Relaxed surfaces of PbTiO3 (Pm-3m)

Miller indices refer to the conventional cell with roughly a = 3.9 Å. A slab's termination, or an adsorbate's site, needn't be the most stable one. Unless it was free, the lattice is the bulk crystal's, which may come from another functional.

A (210) slab (36 O, 12 Pb and 12 Ti atoms), relaxed in r2SCAN+rVV10 with the first 24 atoms held:
60
Lattice="7.8544 0 0 0 8.7815 0 0 0 25.2378" pbc="T T F"
Pb 0 1.756 10.863
Pb 3.927 1.756 10.863
O 1.964 6.147 10.863
O 5.891 6.147 10.863
O 1.964 0 11.741
O 5.891 0 11.741
O 0 4.391 11.741
Ti 1.964 4.391 11.741
O 3.927 4.391 11.741
Ti 5.891 4.391 11.741
O 1.964 2.634 12.619
O 5.891 2.634 12.619
Pb 0 7.025 12.619
Pb 3.927 7.025 12.619
O 0 0.878 13.497
Ti 1.964 0.878 13.497
O 3.927 0.878 13.497
Ti 5.891 0.878 13.497
O 1.964 5.269 13.497
O 5.891 5.269 13.497
Pb 0 3.513 14.375
Pb 3.927 3.513 14.375
O 1.964 7.903 14.375
O 5.891 7.903 14.375
Pb 3.566 6.429 7.057
O 6.248 3.635 7.191
O 2.17 4.725 7.501
Pb 0.071 8.711 7.535
O 0.788 1.95 8.048
O 3.777 2.312 8.186
O 2.145 7.67 8.194
Ti 2.137 3.127 8.289
O 5.614 6.792 8.301
Ti 5.585 2.523 8.353
Pb 7.226 5.173 8.639
O 6.073 0.775 8.831
O 0.076 8.006 9.798
O 5.958 3.446 9.922
Ti 5.702 7.794 9.884
Ti 1.956 7.714 10.044
O 1.958 3.347 10.09
O 3.914 8.093 10.103
O 5.885 1.922 15.147
O 7.841 5.957 15.135
Ti 5.883 6.337 15.194
O 2.03 1.823 15.315
O 4.003 6.044 15.44
Ti 1.774 6.256 15.353
O 2.145 4.494 16.407
Pb 3.299 0.096 16.599
Ti 6.064 2.142 16.949
Ti 1.658 2.746 16.885
O 1.686 7.259 16.937
O 6.072 6.381 17.044
O 7.704 2.957 17.051
O 4.715 3.319 17.19
O 6.097 0.544 17.737
Pb 3.999 5.34 17.703
O 2.321 1.633 18.046
Pb 7.493 7.621 18.18

A (210) slab (18 O, 6 Pb and 6 Ti atoms), relaxed in r2SCAN+rVV10 with the first 10 atoms held:
30
Lattice="3.9272 0 0 0 8.7815 0 0 0 24.3596" pbc="T T F"
O 0 0.878 10.863
Ti 1.964 0.878 10.863
O 1.964 5.269 10.863
Pb 0 3.513 11.741
O 1.964 7.903 11.741
O 1.964 1.756 12.619
O 0 6.147 12.619
Ti 1.964 6.147 12.619
Pb 0 0 13.497
O 1.964 4.391 13.497
O 0 8.002 7.069
O 1.964 3.224 7.475
Ti 1.964 7.748 7.52
Pb 0 1.88 8.197
O 1.964 6.135 8.203
Ti 1.964 4.253 8.9
O 1.964 0.015 8.96
O 0 4.316 9.169
O 1.964 2.593 10.019
Pb 0 6.737 10.107
O 1.964 7.124 14.353
O 0 2.521 14.525
Ti 1.964 2.811 14.463
O 1.964 1.008 15.647
Pb 0 5.277 15.934
Ti 1.964 7.815 16.027
O 1.964 3.607 16.113
O 0 8.121 16.176
Pb 0 1.73 16.754
O 1.964 6.374 17.051

A (100) slab (24 O, 8 Pb and 8 Ti atoms), relaxed in r2SCAN+rVV10 with the first 16 atoms held:
40
Lattice="3.9272 0 0 0 7.8544 0 0 0 30.4088" pbc="T T F"
O 1.964 0 13.241
O 0 1.964 13.241
Ti 1.964 1.964 13.241
O 1.964 3.927 13.241
O 0 5.891 13.241
Ti 1.964 5.891 13.241
Pb 0 0 15.204
O 1.964 1.964 15.204
Pb 0 3.927 15.204
O 1.964 5.891 15.204
O 1.964 0 17.168
O 0 1.964 17.168
Ti 1.964 1.964 17.168
O 1.964 3.927 17.168
O 0 5.891 17.168
Ti 1.964 5.891 17.168
O 1.964 6.024 7.329
Pb 0 7.549 7.488
O 1.964 0.133 9.047
Ti 1.964 5.723 9.065
O 0 1.985 9.206
O 1.964 3.913 9.336
O 0 6.048 9.287
Ti 1.964 1.963 9.465
Pb 0 3.973 11.202
O 1.964 1.95 11.262
O 1.964 5.962 11.276
Pb 0 7.635 11.258
O 1.964 2.034 19.132
O 1.964 5.877 19.147
Pb 0 0.046 19.206
Pb 0 3.707 19.151
Ti 1.964 5.89 20.944
O 0 2.121 21.122
O 1.964 7.841 21.073
O 0 5.912 21.202
Ti 1.964 1.796 21.343
O 1.964 4.06 21.361
Pb 0 3.622 22.92
O 1.964 2.097 23.079

A (211) slab (21 O, 7 Pb and 7 Ti atoms), relaxed in r2SCAN+rVV10 with the first 13 atoms held:
35
Lattice="5.5539 0 0 0 6.8021 0 0 0 25.9229" pbc="T T F"
Ti 0 1.134 11.358
Pb 0 4.535 11.358
O 2.777 4.535 11.358
O 1.388 0 12.16
O 4.165 0 12.16
O 0 2.267 12.961
Pb 2.777 2.267 12.961
Ti 2.777 5.668 12.961
O 1.388 4.535 13.763
O 4.165 4.535 13.763
Pb 0 0 14.565
O 2.777 0 14.565
Ti 0 3.401 14.565
O 5.351 6.465 6.943
Pb 5.274 1.739 7.809
O 3.034 1.946 8.281
Ti 5.543 5.444 8.362
O 1.472 4.466 8.822
O 4.13 4.482 8.923
O 5.553 0.029 9.638
Ti 2.773 3.154 9.582
Pb 2.748 6.567 9.884
O 1.425 2.206 10.551
O 4.23 2.28 10.631
O 4.23 2.254 15.292
O 1.425 2.329 15.372
Pb 2.748 4.769 16.038
Ti 2.773 1.381 16.341
O 5.553 4.505 16.285
O 4.13 0.052 17
O 1.472 0.069 17.101
O 3.034 2.589 17.642
Ti 5.543 5.893 17.561
Pb 5.274 2.795 18.113
O 5.351 4.872 18.98

A (310) slab (54 O, 18 Pb and 18 Ti atoms), relaxed in r2SCAN+rVV10 with the first 34 atoms held:
90
Lattice="7.8544 0 0 0 12.4189 0 0 0 25.877" pbc="T T F"
O 1.964 1.863 11.076
O 5.891 1.863 11.076
O 1.964 8.072 11.076
O 5.891 8.072 11.076
O 0 0 11.697
Ti 1.964 0 11.697
O 3.927 0 11.697
Ti 5.891 0 11.697
Pb 0 6.209 11.697
Pb 3.927 6.209 11.697
O 1.964 4.347 12.318
O 5.891 4.347 12.318
O 1.964 10.556 12.318
O 5.891 10.556 12.318
Pb 0 2.484 12.938
Pb 3.927 2.484 12.938
O 0 8.693 12.938
Ti 1.964 8.693 12.938
O 3.927 8.693 12.938
Ti 5.891 8.693 12.938
O 1.964 0.621 13.559
O 5.891 0.621 13.559
O 1.964 6.83 13.559
O 5.891 6.83 13.559
O 0 4.968 14.18
Ti 1.964 4.968 14.18
O 3.927 4.968 14.18
Ti 5.891 4.968 14.18
Pb 0 11.177 14.18
Pb 3.927 11.177 14.18
O 1.964 3.105 14.801
O 5.891 3.105 14.801
O 1.964 9.314 14.801
O 5.891 9.314 14.801
O 1.964 0.198 7.162
O 5.891 0.198 7.162
O 0 11.064 8.14
Ti 1.964 11.056 8.094
O 3.927 11.064 8.14
Ti 5.891 11.056 8.094
Pb 0 1.127 8.215
Pb 3.927 1.127 8.215
Pb 0 4.962 8.246
Pb 3.927 4.962 8.246
O 1.964 9.123 8.343
O 5.891 9.123 8.343
O 1.964 3.079 8.576
O 5.891 3.079 8.576
O 0 7.318 9.178
O 3.927 7.318 9.178
Ti 1.964 7.586 9.312
Ti 5.891 7.586 9.312
O 1.964 5.622 9.427
O 5.891 5.622 9.427
O 1.964 11.638 9.858
O 5.891 11.638 9.858
Ti 1.964 3.529 10.304
Ti 5.891 3.529 10.304
O 0 3.927 10.342
O 3.927 3.927 10.342
Pb 0 10.116 10.462
Pb 3.927 10.116 10.462
Pb 0 7.685 15.319
Pb 3.927 7.685 15.319
O 0 1.271 15.43
O 3.927 1.271 15.43
Ti 1.964 1.206 15.518
Ti 5.891 1.206 15.518
O 1.964 11.802 16.028
O 5.891 11.802 16.028
O 1.964 5.559 16.166
O 5.891 5.559 16.166
Pb 0 3.432 16.619
Pb 3.927 3.432 16.619
O 0 10.045 16.673
O 3.927 10.045 16.673
Ti 1.964 9.994 16.885
Ti 5.891 9.994 16.885
O 1.964 1.946 17.22
O 5.891 1.946 17.22
O 1.964 8.063 17.298
O 5.891 8.063 17.298
Ti 1.964 6.359 17.75
Ti 5.891 6.359 17.75
Pb 0 12.179 17.951
Pb 3.927 12.179 17.951
O 0 6.074 18.167
O 3.927 6.074 18.167
O 1.964 10.821 18.459
O 5.891 10.821 18.459

A (310) slab (54 O, 18 Pb and 18 Ti atoms), relaxed in r2SCAN+rVV10 with the first 34 atoms held:
90
Lattice="7.8544 0 0 0 12.4189 0 0 0 25.877" pbc="T T F"
O 1.964 1.863 11.076
O 5.891 1.863 11.076
O 1.964 8.072 11.076
O 5.891 8.072 11.076
O 0 0 11.697
Ti 1.964 0 11.697
O 3.927 0 11.697
Ti 5.891 0 11.697
Pb 0 6.209 11.697
Pb 3.927 6.209 11.697
O 1.964 4.347 12.318
O 5.891 4.347 12.318
O 1.964 10.556 12.318
O 5.891 10.556 12.318
Pb 0 2.484 12.938
Pb 3.927 2.484 12.938
O 0 8.693 12.938
Ti 1.964 8.693 12.938
O 3.927 8.693 12.938
Ti 5.891 8.693 12.938
O 1.964 0.621 13.559
O 5.891 0.621 13.559
O 1.964 6.83 13.559
O 5.891 6.83 13.559
O 0 4.968 14.18
Ti 1.964 4.968 14.18
O 3.927 4.968 14.18
Ti 5.891 4.968 14.18
Pb 0 11.177 14.18
Pb 3.927 11.177 14.18
O 1.964 3.105 14.801
O 5.891 3.105 14.801
O 1.964 9.314 14.801
O 5.891 9.314 14.801
O 1.964 0.556 7.446
O 1.964 6.564 7.437
O 4.05 11.266 7.825
O 7.732 11.266 7.825
Ti 1.964 11.319 8.001
Pb 0.195 5.076 8.154
Pb 3.732 5.076 8.154
Ti 5.891 10.948 8.204
O 5.891 9.189 8.539
O 1.964 9.342 8.549
O 5.891 2.937 8.616
O 1.964 3.165 8.614
Pb 0.16 1.427 8.942
Pb 3.768 1.427 8.942
Ti 1.964 7.542 8.928
O 3.968 7.326 9.155
O 7.813 7.326 9.155
Ti 5.891 7.471 9.376
O 5.891 5.573 9.602
O 1.964 5.567 9.832
O 1.964 11.724 9.811
O 5.891 11.731 9.821
Ti 5.891 3.6 10.293
O 0 3.78 10.394
O 3.927 3.78 10.394
Pb 0.155 9.902 10.44
Pb 3.772 9.902 10.44
Ti 1.964 3.726 10.458
Ti 5.891 1.241 15.419
Pb 4.083 7.485 15.437
Pb 7.699 7.485 15.437
O 0 1.187 15.483
O 3.927 1.187 15.483
Ti 1.964 1.367 15.584
O 5.891 11.819 16.045
O 1.964 5.655 16.056
O 5.891 5.662 16.066
O 1.964 11.814 16.275
Ti 1.964 9.915 16.501
O 0.041 10.06 16.722
O 3.886 10.06 16.722
Pb 4.087 3.541 16.935
Pb 7.695 3.541 16.935
Ti 5.891 9.845 16.949
O 5.891 1.802 17.263
O 1.964 2.031 17.261
O 5.891 8.045 17.328
O 1.964 8.197 17.338
Ti 1.964 6.439 17.673
Pb 4.122 12.311 17.723
Pb 7.659 12.311 17.723
Ti 5.891 6.068 17.876
O 0.122 6.12 18.052
O 3.805 6.12 18.052
O 5.891 4.411 18.431
O 5.891 10.822 18.44

A (100) slab (36 O, 12 Pb and 12 Ti atoms), relaxed in r2SCAN+rVV10 with the first 16 atoms held:
60
Lattice="3.9272 0 0 0 7.8544 0 0 0 38.2631" pbc="T T F"
O 1.964 0 17.168
O 0 1.964 17.168
Ti 1.964 1.964 17.168
O 1.964 3.927 17.168
O 0 5.891 17.168
Ti 1.964 5.891 17.168
Pb 0 0 19.132
O 1.964 1.964 19.132
Pb 0 3.927 19.132
O 1.964 5.891 19.132
O 1.964 0 21.095
O 0 1.964 21.095
Ti 1.964 1.964 21.095
O 1.964 3.927 21.095
O 0 5.891 21.095
Ti 1.964 5.891 21.095
O 1.964 5.982 7.318
Pb 0 7.479 7.428
O 1.964 0.151 8.98
Ti 1.964 5.692 9.067
O 0 2.005 9.267
O 1.964 3.904 9.327
O 0 6.061 9.262
Ti 1.964 1.939 9.464
Pb 0 3.77 11.228
Pb 0 7.586 11.204
O 1.964 1.946 11.268
O 1.964 6.052 11.251
O 1.964 3.974 13.149
O 0 2.069 13.225
Ti 1.964 5.8 13.168
O 0 5.975 13.223
O 1.964 0.049 13.31
Ti 1.964 1.863 13.304
O 1.964 2.068 15.198
Pb 0 3.825 15.209
O 1.964 5.917 15.197
Pb 0 7.657 15.181
O 1.964 1.989 23.066
Pb 0 3.73 23.083
O 1.964 5.995 23.065
Pb 0 7.752 23.055
O 0 2.048 25.04
O 1.964 3.977 24.953
Ti 1.964 5.79 24.959
O 0 5.996 25.038
O 1.964 0.046 25.114
Ti 1.964 1.873 25.095
O 1.964 2.125 27.012
O 1.964 5.873 26.995
Pb 0 7.697 27.035
Pb 0 3.659 27.059
Ti 1.964 5.867 28.799
O 1.964 7.831 28.936
O 0 2.134 29.001
O 0 5.932 28.996
Ti 1.964 1.765 29.196
O 1.964 4.078 29.284
Pb 0 3.551 30.835
O 1.964 2.055 30.945
